Relaxed structures: P4/nmm PaAs2(001) on Pm-3m ScF3(100)

2 cells of PaAs2(001) on 2 of ScF3(100), with [1-10] along [011]; the film is strained by +0.9% and +0.9% in the plane and −0.5% along its normal. The learned potential PET-MAD placed the film on the substrate, for up to three pairs of terminations. DFT then relaxed up to 6 Å on each side of the interface, with the rest of the substrate held and the rest of the film rigid, and the same atoms of each slab alone.

The interface (16 As, 30 F, 8 Pa and 10 Sc atoms), relaxed in r2SCAN+rVV10:
64
Lattice="4.0316 4.0316 0 -4.0316 4.0316 0 0 0 50.4" pbc="T T F"
F 0.011 0.033 7.64
Sc 4.031 4.031 9.47
F -0.019 5.997 9.546
F 0.006 2.064 9.572
F -1.969 4.018 9.572
F 1.966 4.043 9.552
Sc -0.001 4.03 9.77
F 0.004 4.041 11.693
F 4.026 4.034 11.665
Sc 0 0 13.686
F 0 2.016 13.686
F -2.016 4.032 13.686
Sc 0 4.032 13.686
F 2.016 4.032 13.686
F 0 6.047 13.686
F 0 0 15.701
F 0 4.032 15.701
Sc 0 0 17.717
F 0 2.016 17.717
F -2.016 4.032 17.717
Sc 0 4.032 17.717
F 2.016 4.032 17.717
F 0 6.047 17.717
F 0 0 19.733
F 0 4.032 19.733
Sc 0 0 21.749
F 0 2.016 21.749
F -2.016 4.032 21.749
Sc 0 4.032 21.749
F 2.016 4.032 21.749
F 0 6.047 21.749
F 0.001 0.001 23.76
F -0.001 4.034 23.76
F -0.07 2.019 25.716
F -2.017 3.966 25.716
F 2.015 4.104 25.715
F 0.069 6.051 25.715
Sc -0.001 0.003 25.767
Sc -0.001 4.035 25.767
F 2.012 2.025 27.313
As -0.002 0.008 28.667
As -0.003 4.041 28.667
Pa 2.013 2.025 29.364
Pa -2.018 2.025 29.543
As 0.02 2.027 31.683
As 2.008 4.018 31.682
As -2.023 4.062 31.683
As -0.024 6.059 31.682
Pa -0.006 0.01 33.922
Pa -0.006 4.042 33.922
As -2.022 2.026 34.583
As 2.01 2.026 34.583
As 0 0.008 36.851
As 0 4.04 36.851
Pa -2.015 2.024 37.511
Pa 2.017 2.024 37.511
As 0.002 2.02 39.769
As -2.023 4.033 39.768
As 2.008 4.033 39.768
As 0.002 6.052 39.769
Pa -0.006 0.014 41.985
Pa -0.006 4.046 41.985
As -2.025 2.028 42.725
As 2.007 2.028 42.725

The strained slab of P4/nmm PaAs2(001) alone (16 As and 8 Pa atoms), relaxed in r2SCAN+rVV10:
24
Lattice="4.0316 4.0316 0 -4.0316 4.0316 0 0 0 28" pbc="T T F"
As -0.003 0.015 6.994
As -0.003 4.046 6.993
Pa -2.019 2.031 7.788
Pa 2.013 2.03 7.788
As -0.002 2.031 9.968
As -2.018 4.046 9.968
As 2.013 4.046 9.968
As -0.002 6.062 9.968
Pa -0.002 0.015 12.206
Pa -0.002 4.046 12.206
As -2.017 2.03 12.866
As 2.014 2.03 12.866
As 0.005 0.012 15.134
As 0.005 4.044 15.134
Pa -2.01 2.028 15.795
Pa 2.021 2.028 15.795
As 0.007 2.025 18.052
As -2.019 4.038 18.051
As 2.013 4.038 18.051
As 0.007 6.056 18.052
Pa -0.002 0.019 20.269
Pa -0.002 4.05 20.269
As -2.02 2.032 21.009
As 2.012 2.032 21.009
